Relaxed surfaces of SmAuCd (P-62m)

Miller indices refer to the conventional cell with roughly a = 7.7 Å, c = 4.0 Å. A slab's termination, or an adsorbate's site, needn't be the most stable one. Unless it was free, the lattice is the bulk crystal's, which may come from another functional.

A (11-21) slab (12 Au, 12 Cd and 12 Sm atoms), relaxed in r2SCAN with the first 18 atoms held:
36
Lattice="8.7665 0 0 -1.6787 8.6042 0 0 0 25.2127" pbc="T T F"
Au 1.803 2.189 10.516
Cd 0.001 0.002 10.564
Sm 5.017 6.09 11.045
Cd 4.505 2.717 11.189
Cd 1.805 4.942 11.189
Sm 7.748 3.076 11.646
Sm 1.535 8.194 11.646
Au 6.186 0.415 11.91
Au -0.777 6.151 11.91
Au 3.606 4.378 13.303
Cd 1.805 2.191 13.35
Sm 6.82 8.279 13.831
Cd 6.308 4.906 13.976
Cd 3.608 7.13 13.976
Sm 5.017 1.778 14.432
Sm 0.785 5.265 14.432
Au 7.989 2.604 14.696
Au 1.026 8.34 14.696
Cd 5.292 6.424 7.819
Au 7.05 8.558 7.771
Cd 2.69 0.529 8.326
Cd 0.004 2.742 8.326
Sm 3.223 3.912 8.432
Sm 5.951 0.87 8.918
Sm -0.286 6.007 8.918
Au 6.201 3.958 9.088
Au 2.697 6.844 9.088
Cd 3.641 4.42 16.233
Au 5.424 6.584 16.151
Sm 1.612 1.957 16.492
Cd 7.255 0.673 16.852
Cd -0.729 7.249 16.852
Sm 6.797 4.025 17.061
Sm 2.649 7.441 17.061
Au 4.617 1.857 17.281
Au 0.938 4.887 17.281

A (11-21) slab (24 Au, 24 Cd and 24 Sm atoms), relaxed in r2SCAN with the first 26 atoms held:
72
Lattice="8.7665 0 0 3.3573 17.2085 0 0 0 26.6534" pbc="T T F"
Sm 3.214 0.411 11.646
Sm 9.427 5.529 11.646
Sm 4.892 9.015 11.646
Sm 11.105 14.133 11.646
Au 0.902 2.453 11.91
Au 7.865 8.189 11.91
Au 2.58 11.057 11.91
Au 9.544 16.793 11.91
Au 5.285 4.227 13.303
Au 6.963 12.831 13.303
Cd 3.483 6.414 13.35
Cd 5.162 15.018 13.35
Sm 8.499 0.325 13.831
Sm 10.177 8.929 13.831
Cd 5.286 1.474 13.976
Cd 7.986 3.698 13.976
Cd 6.965 10.078 13.976
Cd 9.665 12.302 13.976
Sm 2.463 3.34 14.432
Sm 6.696 6.826 14.432
Sm 4.142 11.944 14.432
Sm 8.374 15.43 14.432
Au 2.705 0.264 14.696
Au 9.668 6 14.696
Au 4.383 8.868 14.696
Au 11.347 14.605 14.696
Au 8.729 0.065 7.845
Cd 6.969 2.19 7.878
Cd 3.415 14.487 8.301
Cd 6.049 16.672 8.332
Cd 1.674 5.925 8.444
Cd 4.275 8.061 8.419
Sm 4.891 4.688 8.462
Sm 6.621 13.249 8.464
Sm 1.382 2.601 8.942
Sm 7.536 7.715 9.004
Sm 3.122 11.292 9.008
Sm 9.315 16.346 8.951
Au 4.368 1.763 9.092
Au 7.874 4.675 9.088
Au 6.019 10.364 9.163
Au 9.572 13.27 9.161
Cd 1.678 8.602 10.399
Au 5.175 15.015 10.519
Au 3.487 6.4 10.575
Cd 3.388 17.173 10.663
Sm 6.678 2.538 11.108
Sm 8.378 11.113 11.057
Cd 3.47 3.636 11.215
Cd 6.196 5.885 11.225
Cd 5.166 12.283 11.241
Cd 7.861 14.501 11.226
Au 7.115 1.992 16.087
Au 8.798 10.608 16.146
Cd 5.326 4.191 16.198
Cd 7.004 12.759 16.221
Sm 3.305 6.661 16.492
Sm 4.959 15.227 16.538
Cd 1.065 1.45 16.824
Cd 10.509 16.442 16.85
Cd 8.933 7.92 16.854
Cd 2.636 9.946 16.873
Sm 4.329 1.145 17.108
Sm 8.479 4.582 17.098
Sm 6.011 9.755 17.061
Sm 10.165 13.16 17.075
Au 2.661 3.779 17.283
Au 6.299 6.741 17.28
Au 4.302 12.289 17.28
Au 7.925 15.304 17.281
Au 3.8 16.715 18.728
Cd 7.434 1.722 18.887

A (10-11) slab (12 Au, 12 Cd and 12 Sm atoms), relaxed in r2SCAN with the first 14 atoms held:
36
Lattice="7.8131 0 0 3.9066 7.8479 0 0 0 28.8462" pbc="T T F"
Cd 10.71 7.347 12.044
Au 7.813 6.91 12.3
Sm 4.647 2.014 12.872
Au 7.813 2.014 12.872
Au 3.907 4.966 13.443
Cd 6.803 4.529 13.699
Sm 5.489 7.498 14.261
Cd 2.02 3.021 14.586
Sm 9.396 6.392 14.911
Cd 6.803 1.513 15.472
Au 3.907 1.077 15.728
Sm 4.647 4.028 16.299
Au 7.813 4.028 16.299
Au 3.907 6.98 16.871
Cd 6.005 6.759 7.928
Sm 1.522 2.351 8.321
Cd 2.966 5.334 8.698
Au 7.916 4.939 8.967
Au 7.775 0.028 9.337
Sm 4.73 0.017 9.518
Au 3.882 2.911 10.036
Cd 6.738 2.543 10.172
Sm 5.5 5.438 10.888
Cd 1.992 0.944 11.178
Sm 9.377 4.342 11.521
Cd 6.823 6.541 17.103
Sm 1.571 1.702 17.624
Cd 9.809 5.105 17.997
Sm 5.493 0.568 18.357
Cd 6.712 3.527 18.961
Au 3.856 3.123 19.143
Sm 4.723 6.03 19.608
Au 7.807 6.077 19.791
Au 7.941 1.125 20.103
Cd 2.955 0.71 20.51
Sm 9.288 3.712 20.799

A (0001) slab (9 Au, 9 Cd and 9 Sm atoms), relaxed in r2SCAN with the first 9 atoms held:
27
Lattice="7.8131 0 0 -3.9066 6.7664 0 0 0 25.3993" pbc="T T F"
Au 0 0 11.706
Sm 4.647 0 11.706
Sm 1.583 2.742 11.706
Sm -2.324 4.025 11.706
Cd 2.02 0 13.694
Cd -1.01 1.749 13.694
Au 3.907 2.255 13.694
Au 0 4.511 13.694
Cd 2.897 5.017 13.694
Au 0 0 7.73
Sm 4.747 0 7.892
Sm 1.533 2.655 7.892
Sm -2.374 4.111 7.892
Cd 2.032 0 9.743
Cd -1.016 1.76 9.743
Au 3.907 2.255 9.65
Au 0 4.511 9.65
Cd 2.891 5.007 9.743
Sm 4.712 0 15.628
Sm 1.55 2.685 15.628
Sm -2.356 4.081 15.628
Au 0 0 15.807
Au 3.907 2.255 17.491
Au 0 4.511 17.491
Cd 2.134 0 17.68
Cd -1.067 1.848 17.68
Cd 2.839 4.918 17.68

A (30-32) slab (21 Au, 21 Cd and 21 Sm atoms), relaxed in r2SCAN:
63
Lattice="7.8131 0 0 0 18.0386 0 0 0 25.0774" pbc="T T F"
Cd 2.91 4.992 7.725
Sm 1.489 1.995 7.994
Au 3.84 7.545 8.075
Sm 0.79 7.657 8.174
Cd 1.996 16.672 8.239
Au 0.105 4.701 8.255
Cd 3.055 10.264 8.3
Au 0.14 10.713 8.271
Sm 1.715 13.297 8.608
Cd 6.836 15.415 9.198
Cd 5.873 8.999 9.333
Sm 5.535 12.365 9.324
Au 7.706 -0.001 9.479
Au 3.807 2.971 9.587
Au 3.983 15.026 9.584
Sm 4.656 18.017 9.608
Cd 6.648 2.603 9.784
Sm 5.449 5.627 9.848
Sm 1.519 4.636 10.811
Cd 2.882 7.712 10.756
Au 7.794 7.316 10.993
Au 3.966 10.316 11.015
Au 0.013 13.308 11.034
Cd 1.955 1.23 11.071
Sm 0.769 10.308 11.075
Sm 1.566 15.931 11.392
Cd 2.949 12.937 11.45
Cd 6.779 18.029 12.2
Sm 5.478 15.014 12.308
Sm 4.594 2.629 12.539
Au 7.74 2.629 12.539
Au 3.885 5.644 12.543
Cd 5.955 11.648 12.539
Au 3.885 17.652 12.535
Sm 5.478 8.282 12.769
Cd 6.779 5.267 12.877
Cd 2.949 10.359 13.627
Sm 1.566 7.365 13.685
Cd 1.955 4.027 14.007
Au 0.013 9.988 14.043
Sm 0.769 12.988 14.003
Au 3.966 12.98 14.062
Au 7.794 15.98 14.084
Sm 1.519 0.622 14.267
Cd 2.882 15.584 14.321
Sm 5.449 17.669 15.23
Cd 6.648 2.654 15.293
Au 3.807 2.287 15.49
Sm 4.656 5.279 15.469
Au 3.983 8.27 15.493
Au 7.706 5.258 15.598
Cd 5.873 14.297 15.744
Sm 5.535 10.931 15.754
Cd 6.836 7.881 15.879
Sm 1.715 9.999 16.469
Au 0.105 0.556 16.823
Cd 1.996 6.624 16.839
Au 0.14 12.583 16.806
Cd 3.055 13.032 16.778
Sm 0.79 15.639 16.904
Au 3.84 15.751 17.003
Sm 1.489 3.263 17.084
Cd 2.91 0.266 17.352

A (20-21) slab (30 Au, 30 Cd and 30 Sm atoms), relaxed in r2SCAN with the first 28 atoms held:
90
Lattice="11.1476 0 0 5.6716 14.6353 0 0 0 28.3428" pbc="T T F"
Au 9.828 3.677 12.024
Au 7.09 10.995 12.024
Sm 7.89 1.262 12.083
Sm 5.152 8.58 12.083
Cd 13.371 7.018 12.883
Cd 10.633 14.335 12.883
Sm 10.136 6.274 13.683
Au 7.09 6.824 13.742
Sm 7.398 13.591 13.683
Au 15.499 14.141 13.742
Cd 7.797 3.996 14.128
Cd 5.059 11.313 14.128
Cd 2.838 2.14 14.215
Au 5.672 2.122 14.171
Sm 4.562 5.087 14.171
Au 14.081 9.44 14.171
Cd 11.248 9.458 14.215
Sm 12.972 12.405 14.171
Au 12.663 4.738 14.601
Au 9.925 12.056 14.601
Sm 10.726 2.323 14.66
Sm 7.988 9.641 14.66
Cd 7.797 0.761 15.46
Cd 5.059 8.079 15.46
Sm 4.562 0.017 16.259
Au 1.516 0.567 16.319
Sm 12.972 7.335 16.259
Au 9.925 7.885 16.319
Cd 7.504 4.994 7.972
Sm 4.407 4.022 8.742
Sm 12.898 11.342 8.744
Au 12.585 4.566 8.808
Au 9.893 11.911 8.814
Cd 2.062 1.678 8.921
Cd 5.487 7.258 8.885
Cd 10.502 9.065 8.92
Cd 13.895 14.606 8.953
Sm 9.963 2.884 9.142
Au 8.265 7.407 9.051
Sm 7.207 10.249 9.122
Au 16.633 14.59 9.074
Au 6.969 2.539 9.422
Au 4.245 9.833 9.504
Sm 5.035 0.157 9.612
Sm 13.425 7.473 9.599
Cd 10.434 5.971 10.133
Cd 7.734 13.308 10.169
Sm 7.277 5.188 11.143
Au 4.223 5.745 11.145
Sm 15.679 12.496 11.079
Au 12.641 13.051 11.151
Au 2.837 1.011 11.606
Cd 4.948 2.899 11.602
Sm 1.722 3.995 11.641
Au 11.23 8.305 11.6
Cd 13.334 10.205 11.605
Sm 10.129 11.316 11.645
Cd 11.178 1.07 11.692
Cd 8.428 8.403 11.685
Au 8.559 3.135 16.749
Cd 5.719 3.178 16.745
Cd 10.613 5.047 16.657
Sm 7.423 6.127 16.7
Au 5.808 10.466 16.727
Cd 14.13 10.51 16.733
Cd 7.88 12.352 16.65
Sm 15.831 13.452 16.701
Sm 2.444 3.381 17.205
Au 4.386 5.801 17.191
Au 12.795 13.11 17.197
Sm 10.868 10.694 17.267
Cd 10.691 1.884 18.217
Cd 7.923 9.218 18.169
Sm 7.452 1.055 18.734
Sm 4.704 8.388 18.736
Au 12.83 8.878 18.84
Au 4.415 1.58 18.915
Sm 10.333 7.242 19.217
Sm 7.594 14.513 19.204
Au 11.405 4.397 19.286
Au 8.759 11.658 19.271
Cd 8.634 4.188 19.427
Cd 5.928 11.474 19.415
Cd 10.828 13.456 19.383
Cd 2.439 6.117 19.459
Au 7.236 6.768 19.535
Au 15.637 14.026 19.531
Sm 5.358 4.387 19.599
Sm 13.743 11.646 19.598
Cd 2.402 3.07 20.379
